Relaxed structures from a DFT study of a 5-layer stack of WS2 in AbA BcB CbC BaB AbA stacking; sites lettered from the bottom, anions in capitals

They can include metastable forms, forms that only their symmetry keeps from distorting, and reference structures, such as a clean host or a free molecule. Many lattices were held, and may come from another functional.

A free-standing sheet (10 S and 5 W atoms), relaxed in r2SCAN+rVV10:
15
Lattice="2.7482 -1.5867 0 2.7482 1.5867 0 0 0 43" pbc="T T F"
S 0 0 7.424
W 1.832 0 8.989
S 0 0 10.554
S 1.832 0 13.681
W 3.664 0 15.245
S 1.832 0 16.811
S 3.664 0 19.937
W 1.832 0 21.502
S 3.664 0 23.067
S 1.832 0 26.185
W 0 0 27.749
S 1.832 0 29.315
S 0 0 32.449
W 1.832 0 34.014
S 0 0 35.579

A free-standing sheet (10 S and 5 W atoms), relaxed in rev-vdW-DF2:
15
Lattice="2.7455 -1.5851 0 2.7455 1.5851 0 0 0 43" pbc="T T F"
S 0 0 7.498
W 1.83 0 9.077
S 0 0 10.656
S 1.83 0 13.707
W 3.661 0 15.286
S 1.83 0 16.866
S 3.661 0 19.921
W 1.83 0 21.501
S 3.661 0 23.081
S 1.83 0 26.131
W 0 0 27.71
S 1.83 0 29.29
S 0 0 32.346
W 1.83 0 33.926
S 0 0 35.504

A free-standing sheet (10 S and 5 W atoms), relaxed in optB86b-vdW:
15
Lattice="2.7439 -1.5842 0 2.7439 1.5842 0 0 0 43" pbc="T T F"
S 0 0 7.461
W 1.829 0 9.04
S 0 0 10.62
S 1.829 0 13.687
W 3.659 0 15.266
S 1.829 0 16.847
S 3.659 0 19.921
W 1.829 0 21.502
S 3.659 0 23.082
S 1.829 0 26.148
W 0 0 27.727
S 1.829 0 29.308
S 0 0 32.383
W 1.829 0 33.964
S 0 0 35.543

A free-standing sheet (10 S and 5 W atoms), relaxed in LDA:
15
Lattice="2.7114 -1.5654 0 2.7114 1.5654 0 0 0 43" pbc="T T F"
S 0 0 7.784
W 1.808 0 9.348
S 0 0 10.915
S 1.808 0 13.851
W 3.615 0 15.416
S 1.808 0 16.984
S 3.615 0 19.935
W 1.808 0 21.502
S 3.615 0 23.068
S 1.808 0 26.01
W 0 0 27.575
S 1.808 0 29.143
S 0 0 32.09
W 1.808 0 33.657
S 0 0 35.222
